Relaxed structures: P-6m2 LiPd(10-10) on Pnma Ir3Si4(100)

9 cells of LiPd(10-10) on 5 of Ir3Si4(100), with [1-211] along [02-1]; the film is strained by +4.3% and −0.1% in the plane and −1.8% along its normal. The learned potential PET-MAD placed the film on the substrate, for up to three pairs of terminations. DFT then relaxed up to 6 Å on each side of the interface, with the rest of the substrate held and the rest of the film rigid, and the same atoms of each slab alone.

The interface (60 Ir, 45 Li, 45 Pd and 80 Si atoms), relaxed in r2SCAN+rVV10:
230
Lattice="-7.382 5.7901 0 -3.691 -11.5802 0 0 0 43.2" pbc="T T F"
Si -4.613 -9.004 7.007
Si -8.304 -3.214 7.007
Si -4.613 -3.214 7.007
Si -8.304 2.576 7.007
Si -4.613 2.576 7.007
Ir -10.151 -4.603 7.346
Ir -6.46 -4.603 7.346
Ir -2.769 -4.603 7.346
Ir -6.46 1.188 7.346
Ir -2.769 1.188 7.346
Ir -8.306 -7.034 8.402
Ir -4.615 -7.034 8.402
Ir -8.306 -1.244 8.402
Ir -4.615 -1.244 8.402
Ir -0.924 -1.244 8.402
Si -6.46 -8.523 8.741
Si -2.769 -8.523 8.741
Si -6.46 -2.733 8.741
Si -2.769 -2.733 8.741
Si -6.46 3.057 8.741
Si -10.149 -5.402 9.51
Si -6.458 -5.402 9.51
Si -2.767 -5.402 9.51
Si -6.458 0.388 9.51
Si -2.767 0.388 9.51
Si -4.612 -8.045 10.509
Si -8.303 -2.255 10.509
Si -4.612 -2.255 10.509
Si -0.921 -2.255 10.509
Si -4.612 3.535 10.509
Ir -6.46 -9.324 11.094
Ir -8.307 -5.781 11.132
Ir -4.616 -5.781 11.132
Ir -10.151 -3.534 11.094
Ir -6.46 -3.534 11.094
Ir -2.769 -3.534 11.094
Ir -8.307 0.01 11.132
Ir -4.616 0.01 11.132
Ir -0.925 0.01 11.132
Ir -6.46 2.257 11.094
Si -6.459 -7.044 12.138
Si -2.768 -7.044 12.138
Si -6.459 -1.254 12.138
Si -2.768 -1.254 12.138
Si -6.459 4.536 12.138
Si -4.614 -9.939 12.891
Si -8.305 -4.149 12.891
Si -4.614 -4.149 12.891
Si -8.305 1.641 12.891
Si -4.614 1.641 12.891
Ir -6.459 -8.687 13.907
Ir -2.768 -8.687 13.907
Ir -8.305 -6.41 13.947
Ir -4.614 -6.41 13.947
Ir -6.459 -2.897 13.907
Ir -2.768 -2.897 13.907
Ir -8.305 -0.62 13.947
Ir -4.614 -0.62 13.947
Ir -0.923 -0.62 13.947
Ir -6.459 2.893 13.907
Si -10.15 -5.144 14.52
Si -6.459 -5.144 14.52
Si -2.768 -5.144 14.52
Si -6.459 0.646 14.52
Si -2.768 0.646 14.52
Si -4.614 -8.238 15.518
Si -8.305 -2.448 15.518
Si -4.614 -2.448 15.518
Si -0.923 -2.448 15.518
Si -4.614 3.342 15.518
Si -8.305 -5.638 16.292
Si -4.614 -5.638 16.292
Si -8.305 0.152 16.292
Si -4.614 0.152 16.292
Si -0.923 0.152 16.292
Ir -10.15 -4.026 16.637
Ir -6.459 -4.026 16.637
Ir -2.768 -4.026 16.637
Ir -6.459 1.764 16.637
Ir -2.768 1.764 16.637
Ir -8.305 -7.555 17.821
Ir -4.614 -7.555 17.821
Ir -8.305 -1.765 17.821
Ir -4.614 -1.765 17.821
Ir -0.923 -1.765 17.821
Si -10.15 -5.942 18.166
Si -6.459 -5.942 18.166
Si -2.768 -5.942 18.166
Si -6.459 -0.152 18.166
Si -2.768 -0.152 18.166
Si -6.459 -9.132 18.94
Si -10.15 -3.342 18.94
Si -6.459 -3.342 18.94
Si -2.768 -3.342 18.94
Si -6.459 2.448 18.94
Si -8.311 -6.439 19.944
Si -4.609 -0.645 19.943
Si -0.927 -0.647 19.948
Si -4.614 -6.434 19.953
Si -8.312 -0.635 19.953
Ir -10.154 -5.168 20.503
Ir -6.465 -5.175 20.485
Ir -2.778 -5.171 20.545
Ir -8.307 -2.895 20.484
Ir -4.594 -2.9 20.53
Ir -0.934 -2.909 20.516
Ir -6.454 0.619 20.507
Ir -2.773 0.62 20.505
Ir -4.611 -8.678 20.562
Ir -4.624 2.893 20.557
Si -6.445 -1.636 21.546
Si -6.471 -7.451 21.581
Si -2.768 -7.415 21.62
Si -2.757 -1.643 21.601
Si -6.459 4.153 21.587
Si -8.309 -4.451 22.313
Si -4.606 -10.205 22.399
Si -4.532 -4.47 22.383
Si -8.311 1.345 22.402
Si -4.656 1.292 22.393
Ir -8.282 -2.215 23.223
Ir -0.867 -2.213 23.242
Ir -10.158 -5.689 23.292
Ir -6.435 -5.738 23.252
Ir -4.56 -2.22 23.299
Ir -6.51 0.034 23.311
Ir -2.715 0.063 23.309
Ir -4.633 3.563 23.322
Ir -4.686 -7.989 23.37
Ir -2.711 -5.762 23.447
Si -6.429 -3.481 23.932
Si -6.513 -9.303 24.043
Si -2.709 -3.457 24.148
Si -10.153 -3.378 24.084
Si -6.468 2.279 24.213
Si -8.253 -5.862 24.738
Si -4.647 -0.285 24.781
Si -4.625 -6.041 24.868
Si -0.818 -0.493 24.899
Si -8.566 -0.876 25.152
Pd -6.374 -1.843 25.608
Pd -6.024 4.179 25.724
Li -6.513 -7.445 25.813
Pd -3.316 -7.637 25.934
Pd -6.243 -4.749 25.934
Pd -4.352 1.993 25.929
Pd -10.171 -4.735 26.022
Pd -1.335 -2.694 25.978
Pd -7.154 0.768 25.996
Pd -2.74 -0.177 26.168
Li -4.066 -2.671 26.347
Li -2.651 -5.02 26.401
Li -5.155 -9.575 26.457
Li -8.36 -3.071 26.623
Li -8.017 -5.89 27.171
Li -5.187 -0.242 27.204
Li -0.46 -0.702 27.323
Li -6.529 2.575 27.357
Pd -4.834 -6.12 27.97
Pd -3.465 -8.802 28.341
Pd -6.117 -3.511 28.273
Pd -7.287 -0.973 28.293
Pd -2.4 -1.667 28.45
Pd -8.491 1.629 28.394
Pd -3.558 1.017 28.474
Pd -4.741 3.559 28.457
Pd -9.772 -5.504 28.63
Li -2.378 -6.523 28.784
Li -5.947 -8.292 28.901
Li -3.635 -4.002 28.953
Li -8.472 -3.27 29.166
Li -4.793 -1.485 29.204
Li -1.2 0.752 29.166
Li -6.002 1.132 29.249
Li -7.107 -5.837 29.273
Li -7.291 3.815 29.335
Pd -4.206 -7.365 30.6
Pd -5.401 -4.816 30.659
Pd -1.782 -2.947 30.747
Pd -6.664 -2.261 30.709
Pd -7.91 0.279 30.7
Pd -9.098 -6.794 30.816
Pd -10.376 -4.135 30.794
Pd -2.979 -0.343 30.753
Pd -4.168 2.26 30.766
Li -5.428 -9.664 31.484
Li -6.658 -7.091 31.484
Li -2.967 -5.161 31.484
Li -7.889 -4.518 31.484
Li -4.198 -2.588 31.484
Li -9.119 -1.944 31.484
Li -0.507 -0.657 31.484
Li -5.428 -0.014 31.484
Li -6.658 2.559 31.484
Pd -3.578 -8.697 33.093
Pd -4.808 -6.124 33.093
Pd -9.729 -5.48 33.093
Pd -6.038 -3.55 33.093
Pd -2.347 -1.62 33.093
Pd -7.269 -0.977 33.093
Pd -3.578 0.953 33.093
Pd -8.499 1.596 33.093
Pd -4.808 3.527 33.093
Li -6.04 -8.374 33.854
Li -2.349 -6.444 33.854
Li -7.271 -5.801 33.854
Li -3.58 -3.871 33.854
Li -8.501 -3.227 33.854
Li -4.81 -1.297 33.854
Li -1.119 0.633 33.854
Li -6.04 1.276 33.854
Li -7.271 3.849 33.854
Pd -4.193 -7.411 35.408
Pd -9.114 -6.767 35.408
Pd -5.423 -4.837 35.408
Pd -10.345 -4.194 35.408
Pd -1.732 -2.907 35.408
Pd -6.654 -2.264 35.408
Pd -2.962 -0.334 35.408
Pd -7.884 0.309 35.408
Pd -4.193 2.24 35.408
Li -5.423 -9.664 36.292
Li -6.653 -7.091 36.292
Li -2.962 -5.16 36.292
Li -7.884 -4.517 36.292
Li -4.193 -2.587 36.292
Li -9.114 -1.944 36.292
Li -0.502 -0.657 36.292
Li -5.423 -0.014 36.292
Li -6.653 2.56 36.292

The strained slab of P-6m2 LiPd(10-10) alone (45 Li and 45 Pd atoms), relaxed in r2SCAN+rVV10:
90
Lattice="-7.382 5.7901 0 -3.691 -11.5802 0 0 0 23.04" pbc="T T F"
Pd -4.21 -7.406 6.522
Pd -9.131 -6.766 6.523
Pd -5.442 -4.831 6.524
Pd -10.363 -4.191 6.522
Pd -1.748 -2.903 6.523
Pd -6.674 -2.262 6.524
Pd -2.977 -0.327 6.526
Pd -7.905 0.311 6.523
Pd -4.206 2.242 6.523
Li -5.439 -9.66 6.683
Li -6.671 -7.09 6.677
Li -2.986 -5.153 6.688
Li -7.904 -4.518 6.679
Li -4.211 -2.579 6.68
Li -9.134 -1.941 6.682
Li -0.517 -0.654 6.684
Li -5.443 -0.01 6.673
Li -6.669 2.562 6.678
Pd -3.597 -8.694 8.756
Pd -4.826 -6.121 8.756
Pd -9.751 -5.477 8.755
Pd -6.056 -3.547 8.758
Pd -2.367 -1.619 8.757
Pd -7.286 -0.974 8.757
Pd -3.598 0.957 8.758
Pd -8.517 1.599 8.757
Pd -4.828 3.527 8.756
Li -6.059 -8.377 9.216
Li -2.369 -6.444 9.213
Li -7.292 -5.802 9.214
Li -3.598 -3.872 9.216
Li -8.518 -3.222 9.221
Li -4.828 -1.301 9.217
Li -1.141 0.628 9.214
Li -6.06 1.271 9.218
Li -7.289 3.848 9.216
Pd -4.214 -7.409 11.025
Pd -9.135 -6.768 11.024
Pd -5.444 -4.838 11.025
Pd -10.366 -4.194 11.025
Pd -1.754 -2.907 11.025
Pd -6.673 -2.264 11.026
Pd -2.984 -0.333 11.025
Pd -7.905 0.309 11.025
Pd -4.214 2.24 11.026
Li -5.445 -9.664 11.709
Li -6.676 -7.091 11.709
Li -2.985 -5.161 11.709
Li -7.906 -4.518 11.709
Li -4.215 -2.587 11.709
Li -9.136 -1.944 11.709
Li -0.524 -0.657 11.709
Li -5.445 -0.014 11.709
Li -6.675 2.559 11.709
Pd -3.595 -8.697 13.318
Pd -4.825 -6.123 13.318
Pd -9.747 -5.48 13.318
Pd -6.056 -3.55 13.318
Pd -2.365 -1.62 13.318
Pd -7.286 -0.977 13.318
Pd -3.595 0.953 13.318
Pd -8.516 1.597 13.318
Pd -4.825 3.527 13.318
Li -6.058 -8.374 14.079
Li -2.367 -6.444 14.079
Li -7.288 -5.801 14.079
Li -3.597 -3.871 14.079
Li -8.518 -3.227 14.079
Li -4.827 -1.297 14.079
Li -1.136 0.633 14.079
Li -6.058 1.276 14.079
Li -7.288 3.849 14.079
Pd -4.21 -7.411 15.633
Pd -9.132 -6.767 15.633
Pd -5.441 -4.837 15.633
Pd -10.362 -4.194 15.633
Pd -1.749 -2.907 15.633
Pd -6.671 -2.264 15.633
Pd -2.98 -0.334 15.633
Pd -7.901 0.31 15.633
Pd -4.21 2.24 15.633
Li -5.44 -9.664 16.518
Li -6.671 -7.09 16.518
Li -2.979 -5.16 16.518
Li -7.901 -4.517 16.518
Li -4.21 -2.587 16.518
Li -9.131 -1.944 16.518
Li -0.519 -0.657 16.518
Li -5.44 -0.014 16.518
Li -6.671 2.56 16.518

The interface (60 Ir, 45 Li, 45 Pd and 80 Si atoms), relaxed in r2SCAN+rVV10:
230
Lattice="-7.382 5.7901 0 -3.691 -11.5802 0 0 0 43.2" pbc="T T F"
Si -4.619 -9.828 6.895
Si -8.31 -4.038 6.895
Si -4.619 -4.038 6.895
Si -8.31 1.752 6.895
Si -4.619 1.752 6.895
Ir -6.465 -8.637 7.827
Ir -2.774 -8.637 7.827
Ir -8.313 -6.416 7.779
Ir -4.622 -6.416 7.779
Ir -6.465 -2.847 7.827
Ir -2.774 -2.847 7.827
Ir -8.313 -0.626 7.779
Ir -4.622 -0.626 7.779
Ir -0.931 -0.626 7.779
Ir -6.465 2.943 7.827
Si -10.158 -5.165 8.22
Si -6.467 -5.165 8.22
Si -2.776 -5.165 8.22
Si -6.467 0.625 8.22
Si -2.776 0.625 8.22
Si -4.617 -8.261 9.352
Si -8.308 -2.47 9.352
Si -4.617 -2.47 9.352
Si -0.926 -2.47 9.352
Si -4.617 3.32 9.352
Si -8.307 -5.638 10.065
Si -4.616 -5.638 10.065
Si -8.307 0.152 10.065
Si -4.616 0.152 10.065
Si -0.925 0.152 10.065
Ir -10.152 -4.071 10.455
Ir -6.461 -4.071 10.455
Ir -2.77 -4.071 10.455
Ir -6.461 1.72 10.455
Ir -2.77 1.719 10.455
Ir -8.306 -7.554 11.63
Ir -4.615 -7.554 11.63
Ir -8.306 -1.763 11.63
Ir -4.615 -1.763 11.63
Ir -0.924 -1.764 11.63
Si -10.15 -5.942 11.975
Si -6.459 -5.942 11.975
Si -2.768 -5.942 11.975
Si -6.459 -0.152 11.975
Si -2.768 -0.152 11.975
Si -6.459 -9.132 12.75
Si -10.15 -3.342 12.75
Si -6.459 -3.342 12.75
Si -2.768 -3.342 12.75
Si -6.459 2.448 12.75
Si -8.305 -6.436 13.747
Si -4.614 -6.436 13.747
Si -8.305 -0.646 13.747
Si -4.614 -0.646 13.747
Si -0.923 -0.646 13.747
Ir -10.15 -5.17 14.32
Ir -6.459 -5.17 14.32
Ir -2.768 -5.17 14.32
Ir -6.459 0.62 14.32
Ir -2.768 0.62 14.32
Ir -4.614 -8.683 14.361
Ir -8.305 -2.893 14.361
Ir -4.614 -2.893 14.361
Ir -0.923 -2.893 14.361
Ir -4.614 2.897 14.361
Si -6.459 -7.431 15.376
Si -2.768 -7.431 15.376
Si -6.459 -1.641 15.376
Si -2.768 -1.641 15.376
Si -6.459 4.149 15.376
Si -4.614 -10.326 16.13
Si -8.305 -4.536 16.13
Si -4.614 -4.536 16.13
Si -8.305 1.254 16.13
Si -4.614 1.254 16.13
Ir -10.15 -5.788 17.145
Ir -6.459 -5.788 17.145
Ir -2.768 -5.788 17.145
Ir -6.459 0.002 17.145
Ir -2.768 0.002 17.145
Ir -4.614 -8.065 17.186
Ir -8.305 -2.275 17.186
Ir -4.614 -2.275 17.186
Ir -0.923 -2.275 17.186
Ir -4.614 3.515 17.186
Si -6.459 -9.331 17.759
Si -10.15 -3.541 17.759
Si -6.459 -3.541 17.759
Si -2.768 -3.541 17.759
Si -6.459 2.249 17.759
Si -8.305 -6.237 18.756
Si -4.614 -6.237 18.756
Si -8.305 -0.447 18.756
Si -4.614 -0.447 18.756
Si -0.923 -0.447 18.756
Si -4.618 -8.84 19.539
Si -8.304 -3.062 19.535
Si -4.609 -3.055 19.531
Si -8.303 2.735 19.541
Si -4.617 2.733 19.532
Ir -10.164 -4.665 19.854
Ir -6.448 -4.653 19.88
Ir -2.765 -4.662 19.874
Ir -6.462 1.135 19.89
Ir -2.769 1.134 19.877
Ir -8.306 -6.963 21.027
Ir -4.618 -1.163 21.043
Ir -4.608 -6.927 21.066
Ir -8.292 -1.163 21.054
Ir -0.927 -1.146 21.056
Si -6.47 -8.521 21.433
Si -2.761 -8.543 21.4
Si -6.453 -2.735 21.421
Si -2.767 -2.735 21.42
Si -6.462 3.058 21.429
Si -10.221 -5.391 22.145
Si -6.387 -5.35 22.169
Si -2.776 -5.356 22.155
Si -6.448 0.451 22.209
Si -2.75 0.468 22.161
Si -4.601 -8.066 23.225
Si -8.268 -2.294 23.241
Si -4.604 -2.237 23.239
Si -4.635 3.525 23.249
Si -0.965 -2.237 23.259
Ir -8.273 -5.737 23.576
Ir -10.125 -3.569 23.673
Ir -2.784 -3.506 23.743
Ir -8.36 0.003 23.731
Ir -4.548 0.032 23.693
Ir -6.467 -9.28 23.774
Ir -4.574 -5.786 23.779
Ir -6.408 -3.498 23.762
Ir -0.994 0.005 23.781
Ir -6.509 2.301 23.753
Si -2.701 -7.153 24.687
Si -6.472 -6.915 24.661
Si -6.468 -1.096 24.666
Si -6.401 4.706 24.67
Si -2.895 -1.334 24.884
Li -4.582 -9.14 25.703
Li -4.647 1.537 25.844
Pd -4.648 -3.941 25.944
Pd -0.81 -2.207 25.856
Li -2.229 -4.727 26.11
Pd -7.068 0.933 26.085
Pd -8.489 -5.777 26.22
Pd -2.438 0.511 26.204
Pd -9.564 -3.239 26.306
Pd -4.947 -1.062 26.375
Pd -6.749 -8.203 26.503
Pd -3.96 -6.696 26.482
Li -7.011 -3.24 26.542
Li -3.617 -11.336 26.702
Li -8.429 -1.042 26.813
Li -5.801 3.493 26.92
Li -6.147 -5.67 26.991
Li -2.957 -2.486 27.18
Pd -7.747 2.447 28.374
Pd -5.231 -2.664 28.507
Pd -1.572 -0.76 28.486
Pd -6.509 -0.129 28.504
Pd -2.765 -7.761 28.619
Pd -7.771 -7.094 28.649
Pd -4.014 -5.082 28.55
Pd -8.91 -4.542 28.571
Pd -2.828 1.8 28.585
Li -5.264 -7.503 28.947
Li -4.044 -9.981 29.041
Li -4.032 -0.4 28.962
Li -8.954 0.272 29.128
Li -5.274 2.098 29.118
Li -7.704 -2.305 29.201
Li -6.538 4.765 29.171
Li -6.498 -4.835 29.308
Li -2.745 -2.998 29.432
Pd -0.929 -2.019 30.834
Pd -5.866 -1.363 30.846
Pd -2.173 0.53 30.846
Pd -7.126 1.221 30.807
Pd -7.107 -8.444 30.874
Pd -3.422 -6.473 30.861
Pd -8.357 -5.839 30.903
Pd -4.656 -3.911 30.891
Pd -9.561 -3.282 30.886
Li -4.646 -8.756 31.589
Li -5.876 -6.182 31.589
Li -10.797 -5.539 31.589
Li -2.185 -4.252 31.589
Li -7.106 -3.609 31.589
Li -3.415 -1.679 31.589
Li -8.337 -1.035 31.589
Li -4.646 0.895 31.589
Li -5.876 3.468 31.589
Pd -2.795 -7.788 33.197
Pd -7.717 -7.145 33.197
Pd -4.026 -5.215 33.197
Pd -8.947 -4.571 33.197
Pd -5.256 -2.641 33.197
Pd -1.565 -0.711 33.197
Pd -6.486 -0.068 33.197
Pd -2.795 1.862 33.197
Pd -7.717 2.505 33.197
Li -4.028 -10.039 33.958
Li -5.258 -7.465 33.958
Li -6.488 -4.892 33.958
Li -2.797 -2.962 33.958
Li -7.719 -2.319 33.958
Li -4.028 -0.389 33.958
Li -8.949 0.255 33.958
Li -5.258 2.185 33.958
Li -6.488 4.758 33.958
Pd -7.102 -8.432 35.513
Pd -3.41 -6.502 35.513
Pd -8.332 -5.858 35.513
Pd -4.641 -3.929 35.513
Pd -9.562 -3.285 35.513
Pd -0.95 -1.998 35.513
Pd -5.871 -1.355 35.513
Pd -2.18 0.575 35.513
Pd -7.101 1.218 35.513
Li -4.641 -8.755 36.397
Li -5.871 -6.182 36.397
Li -10.792 -5.538 36.397
Li -2.18 -4.252 36.397
Li -7.101 -3.608 36.397
Li -3.41 -1.678 36.397
Li -8.332 -1.035 36.397
Li -4.641 0.895 36.397
Li -5.871 3.468 36.397

The interface (60 Ir, 45 Li, 45 Pd and 80 Si atoms), relaxed in r2SCAN+rVV10:
230
Lattice="-7.382 5.7901 0 -3.691 -11.5802 0 0 0 43.2" pbc="T T F"
Si -10.154 -5.339 6.754
Si -6.463 -5.339 6.754
Si -2.772 -5.339 6.754
Si -6.463 0.451 6.754
Si -2.772 0.451 6.754
Si -4.617 -8.124 7.663
Si -8.308 -2.334 7.663
Si -4.617 -2.334 7.663
Si -0.926 -2.334 7.663
Si -4.617 3.456 7.663
Ir -8.309 -5.838 8.238
Ir -4.618 -5.838 8.238
Ir -8.309 -0.048 8.238
Ir -4.618 -0.048 8.238
Ir -0.927 -0.048 8.238
Ir -6.464 -9.378 8.314
Ir -10.155 -3.587 8.314
Ir -6.464 -3.588 8.314
Ir -2.773 -3.587 8.314
Ir -6.464 2.203 8.314
Si -6.463 -7.09 9.249
Si -2.772 -7.089 9.249
Si -6.463 -1.299 9.249
Si -2.772 -1.299 9.249
Si -6.463 4.491 9.249
Si -4.617 -9.938 10.032
Si -8.308 -4.148 10.032
Si -4.617 -4.148 10.032
Si -8.308 1.642 10.032
Si -4.617 1.642 10.032
Ir -6.464 -8.667 11.095
Ir -2.773 -8.667 11.095
Ir -8.307 -6.411 11.087
Ir -4.616 -6.411 11.087
Ir -6.464 -2.877 11.095
Ir -2.773 -2.877 11.095
Ir -8.307 -0.621 11.087
Ir -4.616 -0.621 11.087
Ir -0.925 -0.621 11.087
Ir -6.464 2.914 11.095
Si -10.152 -5.146 11.657
Si -6.461 -5.146 11.657
Si -2.77 -5.146 11.657
Si -6.461 0.644 11.657
Si -2.77 0.644 11.657
Si -4.614 -8.238 12.665
Si -8.305 -2.448 12.665
Si -4.614 -2.448 12.665
Si -0.923 -2.448 12.665
Si -4.614 3.342 12.665
Si -8.305 -5.638 13.439
Si -4.614 -5.638 13.439
Si -8.305 0.152 13.439
Si -4.614 0.152 13.439
Si -0.923 0.152 13.439
Ir -10.15 -4.026 13.784
Ir -6.459 -4.026 13.784
Ir -2.768 -4.026 13.784
Ir -6.459 1.764 13.784
Ir -2.768 1.764 13.784
Ir -8.305 -7.555 14.969
Ir -4.614 -7.555 14.969
Ir -8.305 -1.765 14.969
Ir -4.614 -1.765 14.969
Ir -0.923 -1.765 14.969
Si -10.15 -5.942 15.313
Si -6.459 -5.942 15.313
Si -2.768 -5.942 15.313
Si -6.459 -0.152 15.313
Si -2.768 -0.152 15.313
Si -6.459 -9.132 16.088
Si -10.15 -3.342 16.088
Si -6.459 -3.342 16.088
Si -2.768 -3.342 16.088
Si -6.459 2.448 16.088
Si -8.305 -6.436 17.085
Si -4.614 -6.436 17.085
Si -8.305 -0.646 17.085
Si -4.614 -0.646 17.085
Si -0.923 -0.646 17.085
Ir -4.614 -8.683 17.698
Ir -10.15 -5.17 17.658
Ir -6.459 -5.17 17.658
Ir -2.768 -5.17 17.658
Ir -8.305 -2.893 17.698
Ir -4.614 -2.893 17.698
Ir -0.923 -2.893 17.698
Ir -6.459 0.62 17.658
Ir -2.768 0.62 17.658
Ir -4.614 2.897 17.698
Si -6.459 -7.431 18.714
Si -2.768 -7.431 18.714
Si -6.459 -1.641 18.714
Si -2.768 -1.641 18.714
Si -6.459 4.149 18.714
Si -4.633 -10.29 19.487
Si -8.299 -4.527 19.483
Si -4.589 -4.494 19.499
Si -8.315 1.252 19.498
Si -4.603 1.253 19.483
Ir -10.174 -5.784 20.444
Ir -4.636 -8.051 20.528
Ir -6.428 -5.779 20.473
Ir -2.79 -5.805 20.506
Ir -8.307 -2.282 20.51
Ir -0.92 -2.289 20.541
Ir -6.446 -0.023 20.489
Ir -2.749 -0.001 20.523
Ir -4.616 3.522 20.482
Ir -4.572 -2.257 20.559
Si -6.476 -9.327 21.148
Si -10.178 -3.532 21.11
Si -6.429 -3.517 21.118
Si -6.446 2.221 21.112
Si -2.751 -3.57 21.193
Si -8.285 -6.154 21.966
Si -8.314 -0.409 22.066
Si -0.91 -0.412 22.105
Si -4.63 -6.23 22.171
Si -4.595 -0.402 22.158
Si -8.329 -3.073 22.837
Si -4.676 2.881 22.833
Si -4.671 -8.835 22.898
Si -4.549 -2.99 22.945
Si -8.205 2.751 22.895
Ir -10.182 -4.628 23.184
Ir -6.408 -4.476 23.221
Ir -6.377 1.246 23.248
Ir -2.913 1.351 23.3
Ir -2.695 -4.462 23.352
Ir -8.631 -6.726 24.139
Ir -8.43 -1.166 24.231
Ir -0.584 -1.138 24.28
Ir -4.591 -6.982 24.376
Ir -4.535 -1.099 24.379
Si -6.485 -2.425 24.519
Si -2.736 -8.517 24.601
Si -6.659 -8.095 24.619
Si -2.602 -2.448 24.634
Si -6.343 3.025 24.833
Li -4.693 -10.14 25.545
Li -7.051 -5.213 25.89
Pd -9.634 -4.823 26.022
Pd -6.852 -0.168 26.166
Pd -3.384 1.639 26.163
Pd -8.188 2.407 26.211
Li -2.085 -5.668 26.437
Pd -2.326 -0.877 26.38
Pd -4.573 -5.359 26.474
Pd -8.427 -7.568 26.559
Pd -5.676 -2.841 26.579
Pd -3.362 -7.93 26.685
Li -8.221 -2.55 26.757
Li -7.184 4.727 26.941
Li -5.841 -7.64 27.021
Li -3.268 -3.236 27.063
Li -4.63 -0.577 27.097
Li -5.766 1.86 27.121
Pd -8.95 -6.027 28.634
Pd -7.7 1.025 28.579
Pd -10.059 -3.572 28.712
Pd -1.528 -2.184 28.658
Pd -6.477 -1.482 28.693
Pd -2.824 0.403 28.665
Pd -4.036 -6.605 28.806
Pd -5.186 -4.124 28.81
Pd -3.946 2.882 28.772
Li -5.131 -8.989 29.198
Li -6.514 -6.336 29.247
Li -7.634 -3.802 29.181
Li -8.952 -1.246 29.18
Li -2.713 -4.465 29.345
Li -3.989 -1.87 29.349
Li -0.347 0.09 29.265
Li -6.449 3.314 29.276
Li -5.244 0.697 29.441
Pd -3.361 -7.998 31.003
Pd -8.297 -7.326 30.99
Pd -9.506 -4.785 31.013
Pd -5.846 -2.791 31.024
Pd -2.137 -0.905 30.986
Pd -7.091 -0.238 30.992
Pd -3.346 1.652 31.04
Pd -8.281 2.319 30.975
Pd -4.604 -5.397 31.088
Li -4.599 -10.23 31.735
Li -5.829 -7.656 31.735
Li -2.138 -5.726 31.735
Li -7.06 -5.083 31.735
Li -3.369 -3.153 31.735
Li -8.29 -2.51 31.735
Li -4.599 -0.58 31.735
Li -5.829 1.994 31.735
Li -7.06 4.567 31.735
Pd -3.979 -6.689 33.344
Pd -8.9 -6.046 33.344
Pd -5.209 -4.116 33.344
Pd -10.131 -3.472 33.344
Pd -1.518 -2.186 33.344
Pd -6.44 -1.542 33.344
Pd -2.749 0.388 33.344
Pd -7.67 1.031 33.344
Pd -3.979 2.961 33.344
Li -5.212 -8.94 34.105
Li -6.442 -6.366 34.105
Li -2.751 -4.436 34.105
Li -7.672 -3.793 34.105
Li -3.981 -1.863 34.105
Li -8.902 -1.219 34.105
Li -0.29 0.067 34.105
Li -5.212 0.711 34.105
Li -6.442 3.284 34.105
Pd -3.364 -7.976 35.659
Pd -8.285 -7.333 35.659
Pd -4.594 -5.403 35.659
Pd -9.516 -4.759 35.659
Pd -5.825 -2.829 35.659
Pd -2.134 -0.899 35.659
Pd -7.055 -0.256 35.659
Pd -3.364 1.674 35.659
Pd -8.285 2.317 35.659
Li -4.594 -10.229 36.544
Li -5.824 -7.656 36.544
Li -2.133 -5.726 36.544
Li -7.055 -5.083 36.544
Li -3.364 -3.152 36.544
Li -8.285 -2.509 36.544
Li -4.594 -0.579 36.544
Li -5.824 1.994 36.544
Li -7.055 4.568 36.544
